Relaxed structures: WNi2

Films of WNi2 with (110) faces were cut to different thicknesses. Each has the bulk's composition, and bare surfaces. Indices refer to the conventional cell of the ordered crystal (Immm). On the cubic axes of the simpler crystal in which Ni and W aren't told apart, (110) is of the type {111}. The in-plane lattice was held at the bulk's, and all atoms relaxed.

The (110) surface of WNi2 (Immm), 4.2 Å film, relaxed in r2SCAN:
6
Lattice="4.4299 0.0004 0 -2.1802 3.8563 0 0 0 15.1202" pbc="T T F"
Ni 3.635 1.199 6.55
Ni -0.746 3.754 6.55
W 1.447 2.481 6.57
W 0.706 1.211 8.55
Ni 2.948 2.493 8.57
Ni 0.719 3.793 8.57

The (110) surface of WNi2 (Immm), 4.2 Å film, relaxed in PBEsol:
6
Lattice="4.4181 0 0 -2.1747 3.8458 0 0 0 15.1202" pbc="T T F"
Ni 3.628 1.2 6.552
W 1.448 2.482 6.571
Ni -0.742 3.749 6.552
W 0.699 1.199 8.549
Ni 2.937 2.481 8.568
Ni 0.714 3.778 8.568

The (110) surface of WNi2 (Immm), 6.4 Å film, relaxed in r2SCAN:
9
Lattice="4.4299 0.0004 0 -2.1802 3.8563 0 0 0 17.2404" pbc="T T F"
Ni 3.662 1.248 6.543
Ni -0.716 3.802 6.543
W 1.487 2.549 6.56
W 0.686 1.175 8.62
Ni 2.909 2.463 8.62
Ni 0.712 3.744 8.62
Ni 2.139 1.103 10.698
Ni -0.093 2.405 10.698
W 2.134 3.659 10.68

The (110) surface of WNi2 (Immm), 6.4 Å film, relaxed in PBEsol:
9
Lattice="4.4181 0 0 -2.1747 3.8458 0 0 0 17.2404" pbc="T T F"
Ni 3.651 1.241 6.547
Ni -0.717 3.789 6.547
W 1.479 2.536 6.564
W 0.684 1.172 8.62
Ni 2.899 2.457 8.62
Ni 0.711 3.733 8.62
Ni 2.134 1.103 10.693
Ni -0.091 2.401 10.693
W 2.131 3.654 10.677

The (110) surface of WNi2 (Immm), 8.5 Å film, relaxed in r2SCAN:
12
Lattice="4.4299 0.0004 0 -2.1802 3.8563 0 0 0 19.3606" pbc="T T F"
Ni 3.644 1.23 6.55
Ni -0.723 3.778 6.55
W 1.48 2.537 6.551
W 0.688 1.179 8.578
Ni 2.919 2.452 8.63
Ni 0.698 3.748 8.63
Ni 2.141 1.119 10.731
Ni -0.08 2.415 10.731
W 2.151 3.688 10.783
Ni 3.562 1.089 12.811
W 1.359 2.33 12.81
Ni -0.805 3.637 12.811

The (110) surface of WNi2 (Immm), 8.5 Å film, relaxed in PBEsol:
12
Lattice="4.4181 0 0 -2.1747 3.8458 0 0 0 19.3606" pbc="T T F"
Ni 3.639 1.229 6.555
W 1.478 2.534 6.558
Ni -0.721 3.773 6.555
W 0.682 1.169 8.585
Ni 2.906 2.443 8.631
Ni 0.696 3.732 8.631
Ni 2.135 1.122 10.729
Ni -0.075 2.411 10.729
W 2.149 3.684 10.776
Ni 3.552 1.08 12.806
W 1.353 2.319 12.803
Ni -0.808 3.624 12.806

The (110) surface of WNi2 (Immm), 10.6 Å film, relaxed in r2SCAN:
15
Lattice="4.4299 0.0004 0 -2.1802 3.8563 0 0 0 21.4808" pbc="T T F"
Ni 3.649 1.237 6.541
W 1.487 2.549 6.547
Ni -0.719 3.785 6.541
W 0.692 1.187 8.578
Ni 2.92 2.463 8.624
Ni 0.707 3.755 8.624
Ni 2.15 1.109 10.74
Ni -0.093 2.417 10.74
W 2.153 3.691 10.74
Ni 3.567 1.063 12.857
W 1.365 2.339 12.903
Ni -0.83 3.628 12.857
W 0.57 0.977 14.934
Ni 2.838 2.289 14.94
Ni 0.596 3.597 14.94

The (110) surface of WNi2 (Immm), 10.6 Å film, relaxed in PBEsol:
15
Lattice="4.4181 0 0 -2.1747 3.8458 0 0 0 21.4808" pbc="T T F"
Ni 3.639 1.23 6.55
W 1.48 2.536 6.556
Ni -0.721 3.773 6.55
W 0.687 1.178 8.587
Ni 2.908 2.453 8.628
Ni 0.704 3.739 8.628
Ni 2.142 1.107 10.74
Ni -0.091 2.41 10.74
W 2.147 3.681 10.74
Ni 3.561 1.063 12.852
W 1.364 2.339 12.894
Ni -0.827 3.623 12.852
W 0.571 0.98 14.925
Ni 2.83 2.286 14.931
Ni 0.597 3.589 14.931
